Relaxed crystal structures

Cs2ZnTiS4 (Fddd), relaxed in HSEsol:
{"group": "Fddd", "origin": 2, "cell": {"a": 5.689, "b": 13.938, "c": 24.55}, "sites": [["Cs", "16g", 0.125, 0.125, 0.4475], ["Zn", "8a", 0.125, 0.125, 0.125], ["Ti", "8b", 0.125, 0.125, 0.625], ["S", "32h", 0.1123, 0.2831, 0.926]]}

Rb2CuTaS4 (Fddd), relaxed in HSEsol:
{"group": "Fddd", "origin": 2, "cell": {"a": 5.547, "b": 13.491, "c": 23.717}, "sites": [["Rb", "16g", 0.125, 0.125, 0.4469], ["Cu", "8a", 0.125, 0.125, 0.125], ["Ta", "8b", 0.125, 0.125, 0.625], ["S", "32h", 0.116, 0.2782, 0.9292]]}

Cs2AgNbS4 (Fddd), relaxed in HSEsol:
{"group": "Fddd", "origin": 2, "cell": {"a": 5.904, "b": 14.122, "c": 24.441}, "sites": [["Cs", "16g", 0.125, 0.125, 0.4459], ["Ag", "8a", 0.125, 0.125, 0.125], ["Nb", "8b", 0.125, 0.125, 0.625], ["S", "32h", 0.0912, 0.2797, 0.9289]]}

Rb2AgTaS4 (Fddd), relaxed in HSEsol:
{"group": "Fddd", "origin": 2, "cell": {"a": 5.907, "b": 13.577, "c": 23.353}, "sites": [["Rb", "16g", 0.125, 0.125, 0.4447], ["Ag", "8a", 0.125, 0.125, 0.125], ["Ta", "8b", 0.125, 0.125, 0.625], ["S", "32h", 0.0901, 0.2755, 0.9314]]}

K2CuNbS4 (Fddd), relaxed in HSEsol:
{"group": "Fddd", "origin": 2, "cell": {"a": 5.516, "b": 13.068, "c": 22.919}, "sites": [["K", "16g", 0.125, 0.125, 0.4463], ["Cu", "8a", 0.125, 0.125, 0.125], ["Nb", "8b", 0.125, 0.125, 0.625], ["S", "32h", 0.1167, 0.2746, 0.9308]]}
